Relaxed structures: I4/mmm K2HgO2(110) on P63mc CdS(10-10)

3 cells of K2HgO2(110) on 4 of CdS(10-10), with [3-31] along [2-42-3]; the film is strained by +1.5% and −3.3% in the plane and +0.9% along its normal. The learned potential PET-MAD placed the film on the substrate, for up to three pairs of terminations. DFT then relaxed up to 6 Å on each side of the interface, with the rest of the substrate held and the rest of the film rigid, and the same atoms of each slab alone.

The interface (48 Cd, 21 Hg, 42 K, 42 O and 48 S atoms), relaxed in r2SCAN+rVV10:
201
Lattice="8.2985 6.7608 0 -8.2985 6.7608 0 0 0 51.84" pbc="T T F"
S -2.075 4.019 6.649
S 2.075 4.019 6.649
S -2.075 10.78 6.649
S 2.075 10.78 6.649
Cd -6.221 6.305 7.4
Cd -2.071 6.305 7.4
Cd 2.078 6.305 7.4
Cd 6.227 6.305 7.4
Cd 0 3.365 7.889
Cd -4.149 10.125 7.889
Cd 0 10.125 7.889
Cd 4.149 10.125 7.889
S 0.002 0.775 8.037
S -4.147 7.536 8.037
S 0.002 7.536 8.037
S 4.151 7.536 8.037
S -4.149 4.176 10.354
S 0 4.176 10.354
S 4.149 4.176 10.354
S 0 10.937 10.354
Cd -4.149 6.713 10.457
Cd 0 6.713 10.457
Cd 4.149 6.713 10.457
Cd 0 13.474 10.457
Cd -2.075 3.383 11.581
Cd 2.075 3.383 11.581
S -6.224 7.603 11.581
S -2.075 7.603 11.581
S 2.075 7.603 11.581
S 6.224 7.603 11.581
Cd -2.075 10.144 11.581
Cd 2.075 10.144 11.581
S -2.075 4.223 13.976
S 2.075 4.223 13.976
Cd -6.224 6.764 13.976
Cd -2.075 6.764 13.976
Cd 2.075 6.764 13.976
Cd 6.224 6.763 13.976
S -2.075 10.984 13.976
S 2.075 10.984 13.976
S 0 0.842 15.174
Cd -4.149 3.383 15.174
Cd 0 3.383 15.174
Cd 4.149 3.383 15.174
S -4.149 7.603 15.174
S 0 7.603 15.174
S 4.149 7.603 15.174
Cd 0 10.144 15.174
Cd 0 0.003 17.57
S -4.149 4.223 17.57
S 0 4.223 17.57
S 4.149 4.223 17.57
Cd -4.149 6.763 17.57
Cd 0 6.764 17.57
Cd 4.149 6.763 17.57
S 0 10.984 17.57
Cd -2.075 3.383 18.767
Cd 2.075 3.383 18.767
S -6.224 7.603 18.767
S -2.075 7.603 18.767
S 2.075 7.603 18.767
S 6.224 7.603 18.767
Cd -2.075 10.144 18.767
Cd 2.075 10.144 18.767
S -2.075 4.223 21.163
S 2.075 4.223 21.163
Cd -6.224 6.764 21.163
Cd -2.075 6.764 21.163
Cd 2.075 6.764 21.163
Cd 6.224 6.763 21.163
S -2.075 10.984 21.163
S 2.075 10.984 21.163
Cd -0.029 3.276 22.229
S -0.004 7.724 22.206
S 4.154 7.723 22.207
Cd -4.12 10.037 22.229
S 0.007 0.755 22.432
S -4.157 7.516 22.432
Cd -4.152 3.504 22.482
Cd 0.003 10.266 22.482
Cd 0.015 6.876 24.548
S -0.014 4.286 24.568
S 4.165 4.286 24.569
Cd 4.133 6.876 24.55
Cd -4.121 6.702 24.897
Cd -0.028 13.463 24.897
Cd 2.076 3.091 25.022
S -4.068 4.146 24.981
S -0.08 10.907 24.982
S 2.074 7.436 25.797
Cd -1.8 3.173 25.91
S -1.965 7.454 25.946
S 6.114 7.455 25.947
Cd -2.347 9.932 25.91
Cd 2.076 9.937 25.982
S -6.224 7.637 26.05
O -0.992 3.33 28.012
O -3.153 10.09 28.012
O 2.078 10.006 28.242
Hg -0.743 1.39 28.512
K 2.084 3.619 28.479
K -0.711 5.871 28.496
K 4.873 5.871 28.5
Hg -3.398 8.15 28.514
K -3.593 3.738 28.669
K -6.219 5.883 28.659
Hg 2.081 8.018 28.653
K -0.55 10.499 28.666
O 2.083 6.092 28.995
O -3.577 6.264 28.987
O -0.561 13.026 28.986
O 2.079 3.121 31.194
O -3.463 3.132 31.315
K -0.698 3.459 31.341
Hg -6.219 7.924 31.348
O -0.679 9.893 31.314
K -3.443 10.219 31.343
O -0.7 5.973 31.413
O 4.861 5.973 31.414
Hg -0.685 7.929 31.356
Hg 4.844 7.928 31.357
K 2.079 10.211 31.382
K -3.453 5.713 31.482
K 2.08 5.674 31.483
O -6.218 5.97 31.481
K -0.685 12.474 31.482
Hg -0.686 1.207 34.15
O -3.45 6.021 34.148
O 2.083 6.021 34.148
Hg -3.452 7.968 34.15
Hg 2.08 7.968 34.15
O -0.684 12.782 34.148
O -0.688 3.155 34.154
K -3.453 3.5 34.151
K 2.079 3.5 34.151
K -6.217 5.676 34.15
K -0.685 5.676 34.15
K 4.848 5.676 34.15
O -3.454 9.916 34.154
O 2.078 9.916 34.154
K -0.687 10.26 34.151
O -3.454 3.155 36.906
O 2.078 3.155 36.906
K -0.687 3.499 36.903
K -3.451 5.676 36.902
K 2.081 5.676 36.902
O -6.216 6.021 36.9
O -0.684 6.021 36.9
O 4.849 6.021 36.9
Hg -6.218 7.968 36.902
Hg -0.686 7.968 36.902
Hg 4.846 7.968 36.902
O -0.688 9.916 36.906
K -3.453 10.26 36.903
K 2.079 10.26 36.903
K -0.685 12.437 36.902
Hg -0.686 1.207 39.654
O -0.688 3.155 39.658
K -3.453 3.5 39.655
K 2.079 3.5 39.655
K -6.217 5.676 39.654
K -0.685 5.676 39.654
K 4.848 5.676 39.654
O -3.45 6.021 39.652
O 2.083 6.021 39.652
Hg -3.452 7.968 39.654
Hg 2.08 7.968 39.654
O -3.454 9.916 39.658
O 2.078 9.916 39.658
K -0.687 10.26 39.655
O -0.684 12.782 39.652
O -3.46 3.17 42.433
O 2.072 3.17 42.433
K -0.691 3.481 42.404
K -3.448 5.697 42.403
K 2.084 5.697 42.403
O -6.215 6.009 42.426
O -0.683 6.009 42.426
O 4.85 6.008 42.426
Hg -6.216 7.969 42.418
Hg -0.684 7.969 42.418
Hg 4.848 7.969 42.418
O -0.694 9.931 42.433
K -3.457 10.242 42.404
K 2.075 10.242 42.404
K -0.682 12.458 42.403
O -3.449 6.011 45.144
O 2.083 6.011 45.144
O -0.683 12.772 45.144
Hg -0.685 1.208 45.168
O -0.693 3.166 45.15
K -3.451 3.5 45.169
K 2.081 3.5 45.169
K -6.213 5.676 45.166
K -0.681 5.676 45.166
K 4.851 5.676 45.166
Hg -3.451 7.969 45.168
Hg 2.081 7.969 45.168
O -3.459 9.927 45.15
O 2.074 9.927 45.15
K -0.685 10.261 45.169

The strained slab of I4/mmm K2HgO2(110) alone (21 Hg, 42 K and 42 O atoms), relaxed in r2SCAN+rVV10:
105
Lattice="8.2985 6.7608 0 -8.2985 6.7608 0 0 0 30.24" pbc="T T F"
Hg -0.686 1.208 6.887
O -0.686 3.163 6.903
K -3.452 3.505 6.861
K 2.08 3.505 6.862
K -6.217 5.672 6.862
K -0.685 5.672 6.861
K 4.847 5.672 6.86
O -3.451 6.013 6.901
O 2.081 6.013 6.901
Hg -3.452 7.969 6.887
Hg 2.08 7.969 6.887
O -3.453 9.924 6.903
O 2.08 9.925 6.903
K -0.686 10.265 6.86
O -0.685 12.773 6.901
O -3.453 3.166 9.602
O 2.08 3.166 9.603
K -0.686 3.471 9.625
K -3.45 5.708 9.624
K 2.083 5.708 9.624
O -6.217 6.013 9.601
O -0.684 6.012 9.6
O 4.848 6.013 9.601
Hg -6.218 7.97 9.607
Hg -0.685 7.969 9.606
Hg 4.847 7.97 9.606
O -0.686 9.927 9.602
K -3.451 10.232 9.626
K 2.08 10.232 9.626
K -0.685 12.468 9.624
Hg -0.684 1.21 12.372
O -0.686 3.158 12.375
K -3.451 3.503 12.373
K 2.081 3.502 12.373
K -6.215 5.679 12.372
K -0.683 5.679 12.372
K 4.85 5.679 12.372
O -3.448 6.024 12.37
O 2.084 6.024 12.37
Hg -3.45 7.971 12.372
Hg 2.082 7.971 12.372
O -3.452 9.919 12.375
O 2.08 9.919 12.375
K -0.685 10.263 12.373
O -0.682 12.785 12.37
O -3.452 3.158 15.128
O 2.08 3.158 15.128
K -0.685 3.503 15.125
K -3.449 5.679 15.124
K 2.083 5.679 15.124
O -6.214 6.024 15.122
O -0.682 6.024 15.122
O 4.851 6.024 15.122
Hg -6.216 7.971 15.124
Hg -0.684 7.971 15.124
Hg 4.848 7.971 15.124
O -0.686 9.919 15.128
K -3.451 10.263 15.125
K 2.081 10.263 15.125
K -0.683 12.44 15.124
Hg -0.684 1.21 17.876
O -0.686 3.158 17.88
K -3.451 3.503 17.877
K 2.081 3.502 17.877
K -6.215 5.679 17.876
K -0.683 5.679 17.876
K 4.85 5.679 17.876
O -3.448 6.024 17.874
O 2.084 6.024 17.874
Hg -3.45 7.971 17.876
Hg 2.082 7.971 17.876
O -3.452 9.919 17.88
O 2.08 9.919 17.88
K -0.685 10.263 17.877
O -0.682 12.785 17.874
K -0.689 3.484 20.626
K -3.446 5.7 20.625
K 2.086 5.7 20.625
O -6.213 6.012 20.648
O -0.681 6.012 20.648
O 4.852 6.011 20.648
Hg -6.214 7.972 20.64
Hg -0.682 7.972 20.64
Hg 4.85 7.972 20.64
K -3.455 10.245 20.626
K 2.077 10.245 20.626
K -0.68 12.461 20.625
O -3.458 3.173 20.655
O 2.075 3.173 20.655
O -0.692 9.934 20.655
Hg -0.683 1.211 23.39
O -0.691 3.169 23.372
K -3.449 3.503 23.39
K 2.083 3.503 23.39
K -6.211 5.679 23.388
K -0.679 5.679 23.388
K 4.853 5.679 23.388
O -3.447 6.014 23.366
O 2.085 6.014 23.366
Hg -3.449 7.972 23.39
Hg 2.083 7.972 23.39
O -3.457 9.93 23.372
O 2.075 9.93 23.372
K -0.683 10.264 23.39
O -0.681 12.775 23.366
